Relaxed structures from a DFT study of an O vacancy near the interface of amorphous HfO2 on amorphous InGaZn4O7

They can include metastable forms and reference structures, such as a clean host or a free molecule. Learned potentials proposed many of the starting structures, and made any amorphous part.

A reaction's end (Ga11H2Hf40In11O156Zn44, charge +2), relaxed in r2SCAN:
264
Lattice="11 0 0 0 11 0 0 0 26.5684" pbc="T T T"
O 4.377 8.577 0.065
O 2.933 6.43 0.628
O 10.925 7.105 0.555
In 1.482 2.519 0.849
O 6.729 8.941 0.932
O 9.69 9.477 0.909
Zn 7.319 7.093 1.133
Zn 0.088 10.804 1.07
O 1.88 9.982 1.176
O 6.153 5.535 1.312
Zn 2.858 8.354 1.406
Zn 5.864 1.779 1.474
O 1.249 4.471 1.464
O 5.168 10.954 1.515
In 7.946 10.482 1.608
O 10.843 1.567 2.026
Zn 4.399 5.984 1.972
Zn 3.303 0.034 2.096
Zn 10.137 7.895 2.205
O 7.777 1.429 2.279
O 2.611 1.825 2.464
Zn 5.503 9.115 2.542
O 5.36 3.246 2.584
O 8.873 4.11 2.671
Zn 6.898 4.353 2.708
Ga 9.271 2.346 2.772
O 8.392 7.234 2.797
O 4.175 7.785 2.838
Zn 1.437 5.155 3.222
O 3.42 5.393 3.594
O 7.012 9.934 3.595
Zn 0.958 1.815 3.721
O 0.083 6.492 3.657
In 3.709 3.187 3.756
O 10.239 9.153 3.925
O 3.937 10.55 3.968
In 9.021 5.682 4.131
Zn 5.733 0.194 4.407
O 1.69 3.498 4.428
O 9.924 1.855 4.51
O 2.156 8.342 4.55
Zn 8.179 8.67 4.476
O 7.07 4.853 4.631
Ga 3.566 7.01 4.607
Zn 10.111 10.923 4.721
Ga 0.379 7.93 4.79
O 5.007 2.031 5.039
O 1.245 0.279 5.091
Ga 2.711 10.009 5.169
Zn 6.352 3.332 5.49
O 8.263 7.172 5.684
O 5.024 7.363 5.678
Zn 1.028 4.651 5.914
O 10.034 4.924 5.867
Zn 9.539 3.03 6.112
Zn 6.5 6.124 6.085
O 8.862 10.373 6.104
O 2.359 6.069 6.208
O 5.96 10.798 6.398
O 0.088 7.921 6.604
Ga 1.174 1.309 6.657
O 7.745 2.383 6.745
Zn 4.667 1.29 6.79
Zn 5.292 8.923 6.806
Ga 7.642 0.465 6.941
O 0.444 2.953 6.935
O 5.348 4.473 6.891
O 3.232 9.454 6.895
In 9.462 6.529 7.325
O 2.849 1.095 7.403
Zn 3.702 5.293 7.422
Zn 10.147 9.543 7.355
Zn 1.996 7.658 7.556
O 0.124 0.231 7.737
O 7.635 5.49 7.974
In 6.59 3.627 8.437
O 6.261 8.304 8.399
O 5.229 1.998 8.531
Ga 2.66 10.437 8.499
Zn 0.636 3.853 8.721
O 10.706 5.557 8.736
O 3.511 6.854 8.736
O 7.672 0.227 8.755
O 9.364 8.378 8.76
O 2.594 4.13 8.896
O 1.497 9.041 8.951
Zn 3.324 2.354 9.206
Ga 0.242 0.908 9.458
Zn 5.776 0.507 9.625
In 6.736 6.472 9.575
Zn 4.561 8.298 9.625
O 4.204 10.238 9.632
O 2.049 0.797 9.832
O 10.623 2.572 9.81
In 7.691 9.334 9.832
O 5.397 4.888 10.084
In 10.872 8.916 10.289
O 7.387 3.062 10.433
In 3.346 5.523 10.39
O 10.072 10.908 10.422
Zn 8.316 1.324 10.461
Ga 10.275 5.878 10.464
O 8.432 6.083 10.86
O 6.268 8.04 10.919
O 6.956 0.004 11.14
O 4.067 2.133 11.067
O 0.487 7.096 11.138
Zn 5.605 3.329 11.417
In 3.359 0.056 11.533
O 3.78 7.339 11.537
O 8.988 8.852 11.54
Zn 8.402 4.247 11.639
O 10.437 4.533 11.747
Zn 10.668 2.596 11.765
Zn 2.082 8.083 12.008
O 1.589 9.938 11.971
O 2.443 4.721 12.122
Zn 9.394 10.604 12.288
Zn 2.776 2.742 12.425
O 9.111 1.535 12.524
Zn 8.284 7.324 12.495
Ga 5.213 8.059 12.525
O 4.774 9.852 12.627
O 1.036 1.889 12.913
Zn 0.698 5.527 12.955
Zn 6.441 10.891 13.007
O 5.04 4.006 13.226
O 6.509 7.058 13.435
O 3.685 1.015 13.508
O 8.017 4.117 13.518
O 1.552 7.288 13.675
Zn 1.088 10.84 13.681
O 6.516 1.721 13.769
O 9.546 6.558 13.833
Zn 3.37 4.994 13.851
Zn 6.389 5.132 13.933
O 10.238 9.866 13.924
Ga 8.311 2.294 14.088
Zn 10.781 7.959 14.269
H 0.658 4.821 14.445
O 7.111 9.616 14.4
O 2.876 3.19 14.582
Zn 4.118 10.312 14.575
Hf 4.795 2.296 14.693
O 4.513 8.241 14.693
Hf 0.924 2.659 14.828
O 9.994 3.179 14.865
O 2.207 9.873 14.998
Hf 9.178 5.08 15.212
Hf 2.599 7.805 15.374
Hf 8.851 10.102 15.354
O 3.068 5.843 15.544
Hf 6.501 7.824 15.534
O 0.764 0.902 15.597
O 8.481 1.074 15.61
O 7.243 5.853 15.601
O 4.928 0.691 16.015
O 5.019 3.797 16.133
O 0.645 7.904 16.103
O 8.469 8.211 16.126
O 7.986 3.66 16.278
O 1.409 3.668 16.755
O 10.224 9.884 16.76
H 0.7 4.321 16.918
Hf 1.277 10.306 16.901
O 9.852 5.834 16.96
O 5.326 6.56 17.011
O 5.882 9.1 17.047
Hf 3.395 4.731 17.205
O 2.887 8.803 17.202
Hf 8.717 2.106 17.42
Hf 6.582 4.744 17.394
Hf 10.169 7.834 17.47
Hf 5.726 0.032 17.71
O 2.064 0.801 17.971
O 7.682 0.322 18.213
O 10.323 0.945 18.221
O 10.158 3.443 18.205
Hf 4.435 7.927 18.197
O 2.982 6.289 18.415
O 7.268 2.972 18.505
Hf 0.88 2.254 18.559
O 4.893 4.342 18.569
O 7.704 5.921 18.713
O 0.447 9.268 18.691
O 8.807 8.617 18.872
O 4.645 9.918 18.993
O 2.328 3.82 19.086
O 0.144 6.613 19.131
O 5.157 1.503 19.24
Hf 9.525 5.124 19.233
Hf 9.418 10.531 19.452
O 5.588 7.461 19.838
Hf 4.145 3.271 20.103
Hf 1.761 5.664 20.13
Hf 7.654 7.689 20.25
Hf 7.147 2.142 20.438
O 8.936 1.214 20.52
O 0.643 1.997 20.511
Hf 1.131 8.904 20.498
Hf 4.371 0.021 20.617
O 8.586 3.78 20.556
O 2.397 10.423 20.64
O 2.669 7.552 20.72
O 10.943 4.627 20.752
O 8.973 6.434 20.954
O 10.806 10.395 21.017
O 3.369 1.716 21.233
O 5.816 3.5 21.166
O 3.438 4.892 21.226
O 8.296 9.564 21.155
O 6.245 0.487 21.338
Hf 9.998 2.752 21.556
Hf 4.694 7.411 21.706
O 4.722 9.479 21.907
Hf 1.587 0.812 21.952
O 10.95 7.957 22.023
O 6.728 7.98 22.142
O 1.35 5.871 22.343
Hf 10.147 5.897 22.526
O 7.765 2.505 22.614
O 5.715 5.9 22.622
Hf 6.661 10.012 22.666
O 10.764 1.143 22.931
O 1.623 3.062 22.878
Hf 9.96 9.857 22.888
Hf 6.498 4.103 23.032
O 1.465 9.717 23
O 10.239 3.925 23.206
Hf 2.814 4.527 23.165
O 3.568 7.352 23.381
O 8.235 5.482 23.477
Hf 1.531 7.668 23.451
O 8.313 10.896 23.5
O 4.565 3.489 23.648
O 8.857 8.269 23.751
O 2.364 0.905 23.857
Hf 7.103 7.105 24.116
O 5.717 0.624 24.193
Hf 0.443 2.429 24.54
O 10.919 6.725 24.466
O 6.112 8.922 24.472
Hf 7.707 1.459 24.65
O 2.398 5.666 24.804
O 10.731 9.731 24.816
Hf 4.063 1.862 24.878
Zn 9.092 4.126 24.932
O 7.154 3.539 24.977
O 9.491 2.078 25.126
Hf 1.832 10.392 25.147
O 5.599 6.082 25.227
O 2.086 8.358 25.282
O 2.356 2.943 25.523
Hf 3.887 7.096 25.458
O 10.939 4.108 25.724
Hf 9.836 8.113 25.673
O 3.685 0.026 25.799
O 8.162 7.042 25.917
O 0.785 0.915 26.072
Hf 5.56 10.148 26.068
O 7.3 0.318 26.281
Zn 5.894 4.377 26.296
O 5.087 2.585 26.402
Hf 1.063 5.639 26.403

A reaction's end (Ga11H2Hf40In11O156Zn44, charge +2), relaxed in r2SCAN:
264
Lattice="11 0 0 0 11 0 0 0 26.5684" pbc="T T T"
O 4.406 8.59 0.074
O 2.96 6.437 0.627
O 10.951 7.113 0.568
In 1.486 2.532 0.84
O 6.754 8.959 0.936
O 9.707 9.488 0.92
Zn 7.331 7.104 1.139
Zn 0.107 10.817 1.056
O 1.896 9.999 1.193
O 6.165 5.545 1.32
Zn 2.869 8.367 1.39
Zn 5.873 1.794 1.477
O 1.262 4.484 1.462
O 5.176 10.97 1.516
In 7.968 10.498 1.62
O 10.846 1.581 2.023
Zn 4.408 5.993 1.978
Zn 3.311 0.053 2.102
Zn 10.148 7.905 2.211
O 7.779 1.443 2.294
O 2.61 1.844 2.468
Zn 5.516 9.134 2.535
O 5.358 3.258 2.59
O 8.877 4.123 2.683
Zn 6.903 4.361 2.714
Ga 9.279 2.36 2.778
O 8.4 7.251 2.807
O 4.187 7.804 2.837
Zn 1.435 5.171 3.221
O 3.418 5.42 3.609
O 7.018 9.951 3.602
Zn 0.959 1.833 3.723
O 0.085 6.506 3.663
In 3.702 3.208 3.758
O 10.241 9.171 3.933
O 3.944 10.565 3.973
In 9.018 5.7 4.142
Zn 5.739 0.224 4.397
O 1.686 3.523 4.436
O 9.929 1.868 4.517
Zn 8.185 8.686 4.485
O 7.066 4.865 4.637
Ga 3.585 7.049 4.591
O 2.159 8.354 4.567
Zn 10.111 10.936 4.738
Ga 0.377 7.946 4.794
O 4.991 2.048 5.048
O 1.25 0.3 5.105
Ga 2.715 10.029 5.172
Zn 6.338 3.348 5.488
O 8.248 7.186 5.694
O 5.027 7.385 5.684
Zn 1.022 4.675 5.928
O 10.026 4.948 5.878
Zn 9.534 3.054 6.112
Zn 6.495 6.135 6.095
O 8.866 10.382 6.122
O 2.349 6.087 6.272
O 5.972 10.833 6.393
O 0.066 7.928 6.601
Ga 1.156 1.333 6.668
O 7.74 2.405 6.748
Zn 5.337 8.969 6.748
Zn 4.648 1.297 6.793
O 0.432 2.979 6.939
O 5.335 4.498 6.891
O 3.261 9.489 6.892
Ga 7.654 0.487 6.953
In 9.445 6.552 7.343
O 2.826 1.125 7.434
Zn 10.159 9.552 7.383
Zn 3.682 5.281 7.464
Zn 1.964 7.655 7.565
O 0.086 0.273 7.743
O 7.618 5.502 7.992
In 6.577 3.63 8.425
O 6.323 8.329 8.355
O 5.215 2.005 8.532
Ga 2.637 10.449 8.488
Zn 0.62 3.868 8.73
O 7.669 0.248 8.768
O 10.671 5.559 8.755
O 3.485 6.895 8.841
O 9.378 8.385 8.786
O 2.586 4.134 8.88
O 1.454 9.066 8.889
Zn 3.298 2.347 9.212
Zn 4.61 8.366 9.449
Ga 0.205 0.914 9.475
Zn 5.738 0.518 9.638
In 6.701 6.449 9.599
O 4.17 10.254 9.621
O 10.645 2.591 9.842
In 7.686 9.328 9.822
O 2.008 0.765 9.866
O 5.331 4.875 10.042
In 10.911 8.942 10.333
O 7.357 3.076 10.433
In 3.276 5.508 10.424
Zn 8.273 1.313 10.464
Ga 10.251 5.893 10.483
O 10.065 10.893 10.453
O 8.392 6.099 10.894
O 6.027 7.986 10.864
O 4.027 2.102 11.07
O 0.478 7.106 11.123
O 6.9 10.96 11.126
Zn 5.555 3.329 11.36
O 8.918 8.862 11.548
In 3.271 0 11.553
Zn 8.374 4.242 11.65
Zn 10.707 2.609 11.8
O 10.365 4.534 11.76
O 2.22 4.64 12.038
O 1.53 9.786 11.986
O 3.69 6.884 12.123
Zn 2.023 7.935 12.177
Zn 2.652 2.722 12.325
Zn 9.37 10.588 12.341
O 9.062 1.559 12.4
Zn 8.297 7.344 12.535
Ga 5.144 7.963 12.565
O 4.683 9.756 12.588
O 0.982 1.8 12.98
Zn 6.362 10.765 12.967
O 5.119 4.051 13.148
Zn 0.508 5.469 13.07
O 6.545 7.095 13.449
O 3.598 0.935 13.521
O 8.14 4.069 13.595
Zn 3.451 5.202 13.557
O 6.419 1.646 13.682
Zn 0.983 10.839 13.716
O 1.361 7.12 13.809
Ga 8.15 2.232 13.887
O 9.556 6.619 13.863
Zn 6.441 5.12 13.953
O 10.096 9.954 14.039
O 2.929 3.291 14.291
Zn 10.697 8.102 14.378
O 7.062 9.726 14.484
Hf 4.739 2.311 14.608
Zn 4.043 10.263 14.564
O 10.91 4.187 14.692
O 4.483 8.232 14.725
O 2.135 9.767 14.946
Hf 1.173 2.664 14.953
Hf 9.224 5.207 15.298
O 8.857 1.366 15.364
O 3.159 5.789 15.437
Hf 2.575 7.731 15.417
O 7.215 5.858 15.595
Hf 6.473 7.832 15.557
Hf 8.694 10.273 15.581
O 0.801 0.875 15.652
O 4.812 0.71 15.963
O 5.075 3.761 16.045
O 0.628 7.923 16.189
O 8.425 8.264 16.157
O 8.182 3.733 16.286
O 1.991 3.16 16.767
H 1.025 5.117 16.831
O 10.222 9.902 16.785
Hf 1.279 10.261 16.892
O 5.389 6.569 17.047
O 5.798 9.104 17.017
Hf 3.393 4.654 17.114
O 9.726 5.956 17.078
H 1.203 5.747 17.184
O 2.879 8.752 17.206
Hf 8.8 2.127 17.366
Hf 6.61 4.742 17.387
O 7.7 0.239 17.477
Hf 10.125 7.906 17.523
Hf 5.673 0.049 17.602
O 2.074 0.625 18.082
O 10.284 3.469 18.12
O 10.34 0.962 18.218
Hf 4.44 7.901 18.229
O 7.314 2.888 18.447
O 3.046 6.248 18.41
Hf 1 2.238 18.463
O 4.906 4.265 18.491
O 7.684 5.852 18.756
O 0.395 9.302 18.772
O 8.75 8.701 18.889
O 4.673 9.91 18.989
O 5.256 1.48 19.23
O 2.318 3.831 19.166
Hf 9.578 5.125 19.189
O 0.185 6.661 19.159
Hf 9.595 10.512 19.502
O 5.638 7.466 19.857
Hf 4.159 3.302 20.09
Hf 1.81 5.668 20.093
Hf 7.685 7.7 20.286
O 8.915 1.182 20.412
Hf 7.157 2.179 20.444
O 0.676 1.997 20.474
O 8.636 3.752 20.485
Hf 1.202 8.886 20.534
Hf 4.432 0.015 20.597
O 10.964 4.64 20.741
O 2.756 7.566 20.672
O 2.46 10.406 20.687
O 9.015 6.431 20.934
O 5.842 3.55 21.147
O 10.896 10.42 21.058
O 3.416 1.723 21.189
O 3.505 4.933 21.22
O 8.414 9.554 21.228
O 6.307 0.485 21.337
Hf 10.047 2.749 21.502
Hf 4.732 7.429 21.715
Hf 1.629 0.842 21.915
O 4.776 9.489 21.916
O 10.991 7.965 22.033
O 6.774 7.999 22.154
O 1.394 5.892 22.327
Hf 10.199 5.883 22.487
O 7.794 2.526 22.582
O 5.76 5.924 22.646
Hf 6.704 10.032 22.692
O 10.799 1.167 22.905
O 1.686 3.091 22.863
Hf 9.985 9.865 22.903
Hf 6.53 4.118 23.026
O 1.506 9.701 23.03
O 10.281 3.913 23.165
Hf 2.866 4.56 23.15
O 3.592 7.362 23.384
O 8.285 5.494 23.468
Hf 1.551 7.661 23.487
O 8.354 10.924 23.522
O 4.604 3.496 23.64
O 2.377 0.927 23.843
O 8.88 8.292 23.785
Hf 7.143 7.11 24.127
O 5.755 0.625 24.189
Hf 0.486 2.438 24.511
O 10.943 6.724 24.48
O 6.139 8.923 24.486
Hf 7.735 1.479 24.667
O 2.427 5.683 24.8
O 10.759 9.739 24.838
Hf 4.083 1.875 24.871
Zn 9.138 4.142 24.901
O 7.189 3.557 24.966
O 9.528 2.097 25.107
Hf 1.853 10.4 25.129
O 5.631 6.092 25.239
O 2.115 8.365 25.309
O 2.393 2.949 25.527
Hf 3.923 7.11 25.461
O 10.981 4.117 25.701
Hf 9.86 8.12 25.687
O 3.711 0.033 25.78
O 8.189 7.039 25.933
O 0.81 0.927 26.062
Hf 5.585 10.162 26.069
O 7.325 0.34 26.293
Zn 5.925 4.388 26.294
O 5.127 2.591 26.39
Hf 1.087 5.652 26.397

A reaction's end (Ga11H2Hf40In11O156Zn44, charge +2), relaxed in r2SCAN:
264
Lattice="11 0 0 0 11 0 0 0 26.5684" pbc="T T T"
O 4.37 8.575 0.08
O 2.921 6.433 0.638
O 10.91 7.1 0.556
In 1.465 2.514 0.841
O 6.726 8.944 0.93
O 9.682 9.476 0.903
Zn 7.307 7.093 1.13
Zn 0.089 10.796 1.066
O 1.865 9.977 1.244
O 6.144 5.532 1.314
Zn 2.844 8.353 1.411
Zn 5.855 1.776 1.465
O 1.237 4.466 1.471
O 5.151 10.955 1.508
In 7.942 10.489 1.597
O 10.835 1.565 2.027
Zn 4.393 5.993 1.973
Zn 3.292 0.039 2.107
Zn 10.133 7.905 2.199
O 7.774 1.435 2.273
O 2.601 1.836 2.464
Zn 5.495 9.128 2.529
O 5.367 3.237 2.594
O 8.872 4.119 2.671
Zn 6.899 4.354 2.7
Ga 9.267 2.353 2.765
O 8.387 7.242 2.797
O 4.175 7.793 2.85
Zn 1.438 5.165 3.22
O 3.419 5.402 3.6
O 7.003 9.946 3.593
Zn 0.953 1.825 3.718
In 3.703 3.192 3.75
O 0.083 6.504 3.663
O 10.226 9.167 3.926
O 3.932 10.572 3.981
In 9.022 5.692 4.128
Zn 5.729 0.199 4.418
O 1.686 3.505 4.436
O 9.917 1.875 4.51
Zn 8.167 8.669 4.451
O 7.07 4.868 4.624
Ga 3.564 7.031 4.603
O 2.151 8.363 4.561
Zn 10.096 10.941 4.71
Ga 0.372 7.95 4.789
O 5.001 2.042 5.048
O 1.23 0.296 5.107
Ga 2.703 10.033 5.175
Zn 6.343 3.349 5.474
O 8.252 7.192 5.687
O 5.009 7.379 5.703
Zn 1.02 4.669 5.907
O 10.026 4.949 5.876
Zn 9.533 3.052 6.107
Zn 6.497 6.142 6.068
O 8.86 10.413 6.11
O 2.344 6.091 6.198
O 5.952 10.812 6.416
O 0.079 7.955 6.607
Ga 1.16 1.337 6.664
O 7.736 2.414 6.749
Zn 4.66 1.311 6.798
Zn 5.272 8.94 6.833
Ga 7.634 0.494 6.944
O 5.354 4.498 6.88
O 3.228 9.482 6.902
O 0.431 2.983 6.95
In 9.458 6.559 7.329
O 2.838 1.123 7.408
Zn 3.707 5.325 7.383
Zn 10.145 9.589 7.35
Zn 1.992 7.695 7.538
O 0.103 0.291 7.769
O 7.63 5.527 7.986
In 6.596 3.652 8.423
O 5.219 2.034 8.539
O 6.202 8.342 8.483
Ga 2.651 10.478 8.502
Zn 0.645 3.906 8.717
O 3.503 6.881 8.702
O 9.338 8.422 8.747
O 7.656 0.264 8.758
O 10.684 5.587 8.763
O 2.603 4.152 8.88
O 1.495 9.079 8.939
Zn 3.317 2.377 9.224
Ga 0.241 0.994 9.484
Zn 5.76 0.543 9.634
In 6.736 6.498 9.589
O 4.191 10.27 9.642
Zn 4.507 8.327 9.658
O 2.045 0.831 9.845
In 7.674 9.381 9.83
O 10.675 2.669 9.895
O 5.408 4.905 10.074
In 3.365 5.55 10.342
In 10.859 8.978 10.253
O 7.397 3.072 10.43
O 10.058 10.977 10.417
Zn 8.314 1.329 10.488
Ga 10.291 5.927 10.497
O 8.439 6.077 10.892
O 6.374 8.013 11.039
O 6.935 0.027 11.143
O 4.064 2.138 11.09
O 0.484 7.179 11.103
Zn 5.604 3.333 11.394
O 3.785 7.407 11.462
O 9.008 8.907 11.522
In 3.354 0.062 11.55
Zn 8.388 4.238 11.644
Zn 10.682 2.675 11.85
O 10.467 4.663 11.878
Zn 2.064 8.114 11.982
O 1.573 9.97 11.99
O 2.575 4.744 12.107
Zn 9.464 10.639 12.3
Zn 2.753 2.727 12.436
Zn 8.023 7.489 12.357
O 9.13 1.557 12.543
Ga 5.151 8.042 12.604
O 4.774 9.846 12.62
O 1.026 1.934 12.978
Zn 0.975 5.421 13.01
Zn 6.443 10.86 13.013
H 9.771 5.95 13.089
O 5.154 3.978 13.219
O 3.662 0.953 13.546
O 6.462 6.998 13.477
O 8.139 4.08 13.554
O 1.568 7.25 13.63
Zn 1.117 10.888 13.719
O 6.532 1.687 13.787
O 9.458 6.54 13.809
Zn 3.568 4.982 13.858
O 10.236 9.828 13.913
Zn 6.49 5.073 13.968
Ga 8.327 2.246 14.122
Zn 10.825 7.963 14.212
O 2.918 3.207 14.442
O 7.13 9.551 14.357
H 0.556 4.834 14.485
O 4.484 8.188 14.647
Zn 4.087 10.26 14.587
Hf 4.8 2.251 14.689
Hf 0.999 2.688 14.99
O 2.178 9.785 15.006
O 10.027 3.104 15.07
Hf 8.85 10.048 15.349
Hf 9.186 4.964 15.383
Hf 2.563 7.737 15.406
O 3.09 5.789 15.526
O 0.828 0.853 15.583
O 8.479 1.017 15.614
O 7.264 5.803 15.637
Hf 6.497 7.773 15.562
O 4.914 0.663 16.02
O 0.595 7.682 16.044
O 4.994 3.757 16.114
O 8.47 8.161 16.111
O 7.941 3.607 16.291
O 10.288 9.795 16.685
O 1.677 3.369 16.803
Hf 1.301 10.308 16.933
O 5.364 6.567 17.019
O 5.851 9.088 17.017
O 9.748 5.812 17.087
Hf 3.304 4.608 17.177
O 2.844 8.747 17.21
Hf 8.73 2.053 17.436
Hf 6.533 4.705 17.433
Hf 10.19 7.812 17.49
Hf 5.719 0.008 17.715
O 2.078 0.735 18.04
O 7.689 0.275 18.197
O 10.347 0.887 18.176
O 10.131 3.396 18.238
Hf 4.409 7.873 18.21
O 2.96 6.231 18.379
Hf 0.91 2.271 18.5
O 7.261 2.93 18.509
O 4.837 4.271 18.547
O 0.421 9.255 18.69
O 7.64 5.862 18.768
O 8.787 8.599 18.856
O 4.636 9.88 18.985
O 5.154 1.471 19.25
O 2.288 3.806 19.189
Hf 9.505 5.103 19.242
O 0.146 6.633 19.157
Hf 9.425 10.51 19.455
O 5.574 7.431 19.837
Hf 4.123 3.258 20.131
Hf 1.761 5.65 20.115
Hf 7.641 7.666 20.245
Hf 7.133 2.122 20.448
O 8.935 1.204 20.488
O 0.643 1.986 20.494
Hf 1.123 8.866 20.493
O 8.568 3.762 20.573
O 2.39 10.387 20.638
Hf 4.361 10.987 20.61
O 2.688 7.545 20.674
O 10.924 4.627 20.757
O 8.968 6.425 20.954
O 10.812 10.378 21.015
O 3.368 1.683 21.24
O 5.809 3.492 21.165
O 3.469 4.927 21.235
O 8.307 9.543 21.16
O 6.24 0.455 21.336
Hf 10.014 2.736 21.529
Hf 4.681 7.379 21.705
Hf 1.572 0.797 21.916
O 4.712 9.45 21.905
O 10.943 7.949 22.03
O 6.72 7.961 22.133
O 1.347 5.875 22.338
Hf 10.146 5.872 22.516
O 7.738 2.471 22.62
O 5.717 5.89 22.646
Hf 6.648 9.989 22.67
O 10.758 1.139 22.913
O 1.634 3.089 22.873
Hf 9.941 9.841 22.875
Hf 6.497 4.084 23.033
O 1.473 9.702 23.005
O 10.237 3.9 23.198
Hf 2.825 4.548 23.167
O 3.548 7.326 23.378
O 8.235 5.463 23.48
Hf 1.512 7.658 23.468
O 8.301 10.877 23.499
O 4.562 3.479 23.648
O 2.334 0.918 23.84
O 8.837 8.256 23.752
Hf 7.091 7.084 24.112
O 5.704 0.603 24.197
Hf 0.447 2.425 24.517
O 10.906 6.71 24.473
O 6.089 8.899 24.474
Hf 7.703 1.45 24.641
O 2.387 5.664 24.818
O 10.719 9.712 24.802
Hf 4.047 1.854 24.871
Zn 9.091 4.11 24.929
O 7.146 3.526 24.98
O 9.49 2.065 25.112
Hf 1.811 10.392 25.108
O 5.583 6.077 25.24
O 2.083 8.361 25.289
O 2.349 2.933 25.525
Hf 3.877 7.099 25.464
O 10.936 4.094 25.725
Hf 9.819 8.102 25.668
O 3.661 0.012 25.782
O 8.148 7.028 25.917
O 0.777 0.901 26.065
Hf 5.545 10.146 26.059
O 7.283 0.317 26.28
Zn 5.879 4.37 26.293
O 5.068 2.58 26.4
Hf 1.048 5.631 26.408
